Relaxed structures from a DFT study of the Σ97 (940)[001] symmetric tilt grain boundary in fcc Cu

They can include metastable forms and reference structures, such as a clean host or a free molecule. Learned potentials proposed many of the starting structures, and made any amorphous part.

The cleaved cell (Cu156), relaxed in r2SCAN:
156
Lattice="3.5757 0 0 1.7878 17.6081 0 0 0 41.9507" pbc="T T F"
Cu 2.682 7.29 6.636
Cu 0.894 3.301 6.803
Cu 4.47 16.922 6.961
Cu 4.47 8.884 7.287
Cu 2.682 4.906 7.41
Cu 0.894 0.92 7.574
Cu 4.47 14.545 7.767
Cu 2.682 10.504 7.951
Cu 0.894 6.507 8.091
Cu 2.682 2.53 8.26
Cu 2.682 16.141 8.408
Cu 4.47 12.15 8.573
Cu 2.682 8.183 8.872
Cu 0.894 4.196 9.046
Cu 2.682 0.204 9.203
Cu 2.682 13.76 9.261
Cu 4.47 9.838 9.566
Cu 2.682 5.829 9.772
Cu 0.894 1.832 9.935
Cu 4.47 15.422 10.062
Cu 2.682 11.456 10.246
Cu 0.894 7.46 10.488
Cu 2.682 3.456 10.661
Cu 2.682 17.054 10.8
Cu 4.47 13.061 10.941
Cu 2.682 9.095 11.21
Cu 0.894 5.092 11.392
Cu 2.682 1.091 11.549
Cu 2.682 14.679 11.663
Cu 4.47 10.721 11.917
Cu 2.682 6.734 12.124
Cu 0.894 2.735 12.297
Cu 4.47 16.323 12.413
Cu 2.682 12.336 12.607
Cu 0.894 8.369 12.85
Cu 2.682 4.371 13.031
Cu 0.894 0.357 13.163
Cu 4.47 13.952 13.308
Cu 2.682 9.997 13.572
Cu 0.894 6.003 13.747
Cu 2.682 2.002 13.907
Cu 2.682 15.584 14.024
Cu 4.47 11.618 14.289
Cu 2.682 7.633 14.478
Cu 0.894 3.643 14.662
Cu 4.47 17.22 14.77
Cu 2.682 13.223 14.971
Cu 4.47 9.268 15.211
Cu 2.682 5.278 15.393
Cu 0.894 1.26 15.511
Cu 4.47 14.835 15.647
Cu 2.682 10.891 15.947
Cu 0.894 6.902 16.114
Cu 2.682 2.919 16.271
Cu 2.682 16.481 16.372
Cu 4.47 12.504 16.667
Cu 2.682 8.522 16.822
Cu 0.894 4.566 17.042
Cu 2.682 0.539 17.122
Cu 2.682 14.106 17.329
Cu 4.47 10.166 17.584
Cu 0.894 2.184 17.845
Cu 2.682 6.178 17.768
Cu 4.47 15.723 17.948
Cu 2.682 11.8 18.364
Cu 0.894 7.783 18.5
Cu 2.682 3.862 18.649
Cu 2.682 17.459 18.685
Cu 4.47 13.408 19.045
Cu 2.682 9.363 19.128
Cu 0.894 5.452 19.521
Cu 2.682 1.477 19.555
Cu 2.682 15.041 19.669
Cu 4.47 11.126 19.95
Cu 0.894 3.07 20.099
Cu 2.682 7.058 20.078
Cu 4.47 16.724 20.1
Cu 0.894 0.664 21.227
Cu 2.682 4.636 21.24
Cu 0.894 8.521 21.209
Cu 4.47 14.484 21.231
Cu 2.682 10.246 21.25
Cu 2.682 12.728 21.313
Cu 0.894 3.085 22.367
Cu 2.682 7.087 22.404
Cu 4.47 16.737 22.351
Cu 4.47 11.11 22.56
Cu 2.682 15.054 22.794
Cu 2.682 1.492 22.91
Cu 0.894 5.472 22.95
Cu 2.682 9.372 23.381
Cu 4.47 13.412 23.421
Cu 2.682 3.878 23.817
Cu 2.682 17.473 23.764
Cu 0.894 7.794 23.988
Cu 2.682 11.804 24.125
Cu 4.47 15.738 24.502
Cu 0.894 2.195 24.618
Cu 2.682 6.189 24.712
Cu 4.47 10.167 24.925
Cu 2.682 14.118 25.126
Cu 2.682 0.549 25.337
Cu 0.894 4.575 25.433
Cu 2.682 8.523 25.679
Cu 4.47 12.515 25.811
Cu 2.682 16.498 26.076
Cu 2.682 2.93 26.196
Cu 0.894 6.907 26.373
Cu 2.682 10.898 26.541
Cu 4.47 14.855 26.798
Cu 0.894 1.277 26.949
Cu 2.682 5.287 27.087
Cu 4.47 9.267 27.298
Cu 2.682 13.239 27.483
Cu 4.47 17.244 27.685
Cu 0.894 3.654 27.814
Cu 2.682 7.634 28.022
Cu 4.47 11.623 28.196
Cu 2.682 15.606 28.415
Cu 2.682 2.015 28.559
Cu 0.894 6.007 28.734
Cu 2.682 9.999 28.919
Cu 4.47 13.973 29.131
Cu 0.894 0.374 29.302
Cu 2.682 4.377 29.454
Cu 0.894 8.362 29.659
Cu 2.682 12.347 29.844
Cu 4.47 16.345 30.033
Cu 0.894 2.743 30.185
Cu 2.682 6.725 30.387
Cu 4.47 10.717 30.57
Cu 2.682 14.713 30.759
Cu 2.682 1.106 30.928
Cu 0.894 5.107 31.099
Cu 2.682 9.095 31.286
Cu 4.47 13.077 31.48
Cu 2.682 17.088 31.665
Cu 2.682 3.494 31.814
Cu 0.894 7.467 32.006
Cu 2.682 11.446 32.193
Cu 4.47 15.467 32.383
Cu 0.894 1.854 32.534
Cu 2.682 5.798 32.786
Cu 4.47 9.786 32.971
Cu 2.682 13.827 33.088
Cu 2.682 0.165 33.335
Cu 0.894 4.185 33.473
Cu 2.682 8.181 33.642
Cu 4.47 12.143 33.861
Cu 2.682 16.164 34.036
Cu 2.682 2.556 34.108
Cu 0.894 6.572 34.244
Cu 2.682 10.55 34.479
Cu 4.47 14.525 34.668
Cu 0.894 0.962 34.773
Cu 2.682 12.924 35.314

The cleaved cell (Cu156), relaxed in r2SCAN:
156
Lattice="3.5757 0 0 1.7878 17.6081 0 0 0 41.9507" pbc="T T F"
Cu 2.682 7.336 6.494
Cu 4.47 16.901 6.804
Cu 4.47 8.884 7.135
Cu 0.894 0.886 7.47
Cu 4.47 14.518 7.602
Cu 2.682 10.494 7.793
Cu 0.894 6.513 7.952
Cu 2.682 2.506 8.148
Cu 2.682 16.105 8.245
Cu 4.47 12.127 8.407
Cu 2.682 8.16 8.716
Cu 0.894 4.148 8.795
Cu 2.682 0.175 9.042
Cu 2.682 13.735 9.094
Cu 4.47 9.822 9.411
Cu 2.682 5.76 9.489
Cu 0.894 1.83 9.752
Cu 4.47 15.403 9.897
Cu 2.682 11.44 10.084
Cu 0.894 7.427 10.309
Cu 2.682 3.453 10.452
Cu 2.682 17.044 10.636
Cu 4.47 13.043 10.775
Cu 2.682 9.074 11.037
Cu 0.894 5.069 11.162
Cu 2.682 1.082 11.377
Cu 2.682 14.664 11.496
Cu 4.47 10.706 11.754
Cu 2.682 6.697 11.902
Cu 0.894 2.715 12.105
Cu 4.47 16.307 12.247
Cu 2.682 12.32 12.441
Cu 0.894 8.344 12.664
Cu 2.682 4.347 12.817
Cu 0.894 0.344 12.989
Cu 4.47 13.937 13.138
Cu 2.682 9.976 13.393
Cu 0.894 5.977 13.535
Cu 2.682 1.988 13.732
Cu 2.682 15.571 13.853
Cu 4.47 11.603 14.119
Cu 2.682 7.606 14.273
Cu 0.894 3.627 14.465
Cu 4.47 17.211 14.6
Cu 2.682 13.212 14.8
Cu 4.47 9.247 15.026
Cu 2.682 5.256 15.184
Cu 0.894 1.248 15.339
Cu 4.47 14.824 15.476
Cu 2.682 10.873 15.766
Cu 0.894 6.878 15.909
Cu 2.682 2.904 16.086
Cu 2.682 16.469 16.202
Cu 4.47 12.49 16.493
Cu 2.682 8.5 16.626
Cu 0.894 4.544 16.843
Cu 2.682 0.524 16.949
Cu 2.682 14.092 17.157
Cu 4.47 10.149 17.401
Cu 2.682 6.154 17.56
Cu 0.894 2.171 17.667
Cu 4.47 15.71 17.776
Cu 2.682 11.783 18.179
Cu 0.894 7.76 18.297
Cu 2.682 3.847 18.462
Cu 2.682 17.45 18.518
Cu 2.682 9.341 18.942
Cu 4.47 13.397 18.862
Cu 0.894 5.432 19.315
Cu 2.682 1.467 19.379
Cu 2.682 15.03 19.491
Cu 4.47 11.118 19.765
Cu 0.894 3.058 19.919
Cu 2.682 7.027 19.873
Cu 4.47 16.712 19.93
Cu 0.894 8.518 20.952
Cu 0.894 0.662 21.051
Cu 2.682 4.634 21.051
Cu 2.682 10.24 21.066
Cu 4.47 14.476 21.055
Cu 2.682 12.725 21.222
Cu 0.894 3.096 22.187
Cu 2.682 7.123 22.199
Cu 4.47 16.744 22.179
Cu 4.47 11.115 22.379
Cu 2.682 15.064 22.617
Cu 2.682 1.502 22.733
Cu 0.894 5.494 22.741
Cu 2.682 9.396 23.206
Cu 4.47 13.423 23.252
Cu 2.682 3.894 23.629
Cu 2.682 17.483 23.595
Cu 0.894 7.816 23.792
Cu 2.682 11.819 23.951
Cu 4.47 15.752 24.334
Cu 0.894 2.209 24.439
Cu 2.682 6.212 24.504
Cu 4.47 10.185 24.75
Cu 2.682 14.134 24.958
Cu 2.682 0.565 25.163
Cu 0.894 4.596 25.232
Cu 2.682 8.541 25.493
Cu 4.47 12.529 25.643
Cu 2.682 16.512 25.908
Cu 2.682 2.947 26.013
Cu 0.894 6.928 26.175
Cu 2.682 10.913 26.371
Cu 4.47 14.867 26.633
Cu 0.894 1.29 26.777
Cu 2.682 5.309 26.88
Cu 4.47 9.285 27.118
Cu 2.682 13.251 27.316
Cu 4.47 17.257 27.516
Cu 0.894 3.674 27.619
Cu 2.682 7.658 27.829
Cu 4.47 11.636 28.031
Cu 2.682 15.621 28.247
Cu 2.682 2.031 28.385
Cu 0.894 6.032 28.532
Cu 2.682 10.014 28.753
Cu 4.47 13.987 28.965
Cu 0.894 0.389 29.13
Cu 2.682 4.404 29.248
Cu 0.894 8.386 29.477
Cu 2.682 12.361 29.681
Cu 4.47 16.36 29.868
Cu 0.894 2.765 29.992
Cu 2.682 6.762 30.18
Cu 4.47 10.73 30.411
Cu 2.682 14.726 30.595
Cu 2.682 1.116 30.755
Cu 0.894 5.136 30.884
Cu 2.682 9.113 31.131
Cu 4.47 13.092 31.317
Cu 2.682 17.096 31.501
Cu 2.682 3.495 31.612
Cu 0.894 7.503 31.838
Cu 2.682 11.464 32.035
Cu 4.47 15.481 32.22
Cu 0.894 1.855 32.35
Cu 2.682 5.88 32.522
Cu 4.47 9.803 32.82
Cu 2.682 13.846 32.927
Cu 2.682 0.186 33.165
Cu 0.894 4.23 33.219
Cu 2.682 8.193 33.503
Cu 4.47 12.163 33.703
Cu 2.682 16.186 33.871
Cu 2.682 2.557 34.006
Cu 0.894 6.554 34.133
Cu 2.682 10.571 34.325
Cu 4.47 14.545 34.508
Cu 0.894 0.974 34.652
Cu 2.682 4.937 34.802
Cu 2.682 12.946 35.155
Cu 0.894 3.347 35.457
